Relaxed surfaces of Ba2CoWO6 (Fm-3m)

Miller indices refer to the conventional cell with roughly a = 8.1 Å. A slab's termination, or an adsorbate's site, needn't be the most stable one. Unless it was free, the lattice is the bulk crystal's, which may come from another functional.

A (111) slab with O2H added as an adsorbate (8 Ba, 4 Co, 1 H, 26 O and 4 W atoms, net moment 3 μB), relaxed in r2SCAN+U with the first 11 atoms held:
43
Lattice="5.7496 0 0 0.0155 9.9497 0 0 0 25.1784" pbc="T T F"
Co 0.017 9.934 7.268
O 5.751 1.771 7.763
Ba 5.754 6.534 7.82
O 1.553 9.084 7.773
O 4.238 9.07 7.772
Ba 2.871 1.778 7.932
O 1.359 4.11 7.927
O 4.385 4.116 7.94
O 2.891 6.75 7.925
W 5.751 3.37 8.893
W 2.888 8.247 8.961
O 2.892 9.893 10.035
O 1.368 2.493 10.067
O 4.389 2.48 10.054
O 5.755 4.922 10.115
Ba 2.872 4.95 10.075
O 1.493 7.542 10.065
O 4.27 7.531 10.085
Ba 0.001 0.045 10.351
Co 2.88 1.666 11.319
Co 0.015 6.665 11.341
Ba 5.743 3.264 12.366
O 2.916 3.415 12.506
O 1.376 0.827 12.592
O 4.377 0.82 12.583
O 1.56 5.812 12.598
Ba 2.895 8.348 12.566
O 0.015 8.385 12.569
O 4.294 5.781 12.72
W 2.872 4.984 13.654
W 0.015 9.94 13.788
O 1.429 3.938 14.599
O 1.366 9.16 14.745
O 4.407 9.166 14.745
Ba 2.874 1.525 14.777
O 4.241 3.921 14.807
O 5.742 1.636 14.852
O 2.82 6.242 14.966
Ba 5.751 6.762 14.97
Co 0.021 3.392 15.588
H 2.021 4.33 16.705
O 0.179 4.71 16.834
O 1.316 3.914 17.242

A (111) slab with O2H added as an adsorbate (8 Ba, 4 Co, 1 H, 26 O and 4 W atoms, net moment 1 μB), relaxed in r2SCAN+U with the first 11 atoms held:
43
Lattice="5.7496 0 0 0.0155 9.9497 0 0 0 25.1784" pbc="T T F"
Co 0.017 9.934 7.268
O 5.751 1.771 7.763
Ba 5.754 6.534 7.82
O 1.553 9.084 7.773
O 4.238 9.07 7.772
Ba 2.871 1.778 7.932
O 1.359 4.11 7.927
O 4.385 4.116 7.94
O 2.891 6.75 7.925
W 5.751 3.37 8.893
W 2.888 8.247 8.961
O 2.89 9.894 10.037
O 1.368 2.492 10.069
O 4.397 2.471 10.052
O 5.751 4.919 10.107
Ba 2.873 4.951 10.087
O 1.493 7.541 10.067
O 4.271 7.536 10.094
Ba 0.005 0.049 10.338
Co 2.884 1.674 11.326
Co 0.014 6.639 11.349
Ba 5.754 3.291 12.337
O 2.946 3.422 12.484
O 4.379 0.829 12.588
O 1.364 0.864 12.607
O 1.535 5.753 12.557
Ba 2.894 8.315 12.6
O 0.037 8.4 12.584
O 4.318 5.767 12.716
W 2.866 4.988 13.66
W 5.763 9.928 13.753
O 1.515 3.943 14.656
Ba 2.871 1.55 14.798
O 2.771 6.384 14.83
O 1.361 9.239 14.78
O 4.418 9.196 14.753
O 5.701 1.692 14.881
O 4.111 4.009 14.913
Ba 0.055 6.808 15.086
Co 5.742 3.403 15.51
H 3.977 4.91 16.432
O 0.069 4.633 16.821
O 4.573 5.322 17.111

A (111) slab with O2H added as an adsorbate (8 Ba, 4 Co, 1 H, 26 O and 4 W atoms, net moment 1 μB), relaxed in r2SCAN+U with the first 11 atoms held:
43
Lattice="5.7496 0 0 0.0155 9.9497 0 0 0 25.1784" pbc="T T F"
Co 0.017 9.934 7.268
O 5.751 1.771 7.763
Ba 5.754 6.534 7.82
O 1.553 9.084 7.773
O 4.238 9.07 7.772
Ba 2.871 1.778 7.932
O 1.359 4.11 7.927
O 4.385 4.116 7.94
O 2.891 6.75 7.925
W 5.751 3.37 8.893
W 2.888 8.247 8.961
O 2.897 9.895 10.042
O 1.365 2.481 10.065
O 4.388 2.487 10.07
O 0.016 4.914 10.106
Ba 2.873 4.953 10.093
O 1.498 7.542 10.071
O 4.28 7.538 10.074
Ba 5.748 0.053 10.34
Co 2.872 1.668 11.332
Co 0.011 6.637 11.337
Ba 0.006 3.298 12.355
O 2.83 3.403 12.535
O 1.37 0.831 12.605
O 4.394 0.853 12.616
O 1.503 5.798 12.623
O 4.252 5.769 12.591
Ba 2.904 8.303 12.576
O 5.757 8.38 12.564
W 2.891 4.994 13.669
W 0.02 9.888 13.756
O 4.239 4.006 14.709
O 1.379 9.167 14.744
O 4.415 9.177 14.747
Ba 2.88 1.534 14.785
O 1.478 4.108 14.792
O 0.023 1.603 14.921
O 2.932 6.375 14.861
Ba 0.077 6.731 14.988
Co 5.752 3.308 15.566
H 4.051 5.068 16.985
O 5.458 3.837 17.31
O 4.973 5.202 17.256

A (111) slab with O2H added as an adsorbate (8 Ba, 4 Co, 1 H, 26 O and 4 W atoms, net moment 1 μB), relaxed in r2SCAN+U with the first 11 atoms held:
43
Lattice="5.7496 0 0 0.0155 9.9497 0 0 0 25.1784" pbc="T T F"
Co 0.017 9.934 7.268
O 5.751 1.771 7.763
Ba 5.754 6.534 7.82
O 1.553 9.084 7.773
O 4.238 9.07 7.772
Ba 2.871 1.778 7.932
O 1.359 4.11 7.927
O 4.385 4.116 7.94
O 2.891 6.75 7.925
W 5.751 3.37 8.893
W 2.888 8.247 8.961
O 2.897 9.894 10.042
O 1.365 2.482 10.064
O 4.388 2.488 10.069
O 0.016 4.915 10.107
Ba 2.873 4.953 10.092
O 1.499 7.541 10.072
O 4.281 7.538 10.073
Ba 5.748 0.053 10.339
Co 2.872 1.668 11.333
Co 0.011 6.636 11.339
Ba 0.006 3.293 12.352
O 2.828 3.4 12.535
O 1.37 0.829 12.604
O 4.395 0.853 12.616
O 1.504 5.801 12.63
O 4.251 5.768 12.592
Ba 2.904 8.305 12.573
O 5.756 8.379 12.561
W 2.892 4.991 13.668
W 0.021 9.883 13.755
O 4.238 3.996 14.702
O 1.381 9.16 14.74
O 4.415 9.173 14.745
Ba 2.881 1.529 14.789
O 1.476 4.106 14.792
O 0.028 1.596 14.923
O 2.941 6.359 14.876
Ba 0.083 6.732 14.996
Co 5.75 3.301 15.56
H 3.992 5.05 16.835
O 4.877 5.206 17.208
O 5.416 3.859 17.285

A (111) slab (8 Ba, 4 Co, 24 O and 4 W atoms), relaxed in r2SCAN+U with the first 11 atoms held:
40
Lattice="5.7496 0 0 0.0155 9.9497 0 0 0 25.1784" pbc="T T F"
Co 0.017 9.934 7.268
O 5.751 1.771 7.763
Ba 5.754 6.534 7.82
O 1.553 9.084 7.773
O 4.238 9.07 7.772
Ba 2.871 1.778 7.932
O 1.359 4.11 7.927
O 4.385 4.116 7.94
O 2.891 6.75 7.925
W 5.751 3.37 8.893
W 2.888 8.247 8.961
O 2.894 9.9 10.03
O 1.369 2.497 10.081
O 4.387 2.494 10.078
O 0.011 4.918 10.102
Ba 2.874 4.959 10.108
O 1.497 7.541 10.068
O 4.277 7.537 10.075
Ba 5.749 0.037 10.351
Co 2.876 1.663 11.339
Co 0.011 6.638 11.338
Ba 5.752 3.288 12.323
O 1.372 0.823 12.596
O 4.39 0.834 12.598
O 2.874 3.374 12.647
O 1.501 5.743 12.6
O 4.279 5.728 12.609
Ba 2.896 8.315 12.567
O 5.761 8.357 12.573
W 2.884 5.027 13.715
W 0.018 9.903 13.783
Ba 2.876 1.545 14.744
O 1.378 9.159 14.744
O 4.404 9.161 14.74
O 2.909 6.522 14.755
O 0.006 1.552 14.916
O 1.522 4.22 14.897
O 4.209 4.174 14.908
Ba 0.018 6.74 14.857
Co 0.007 3.339 15.41
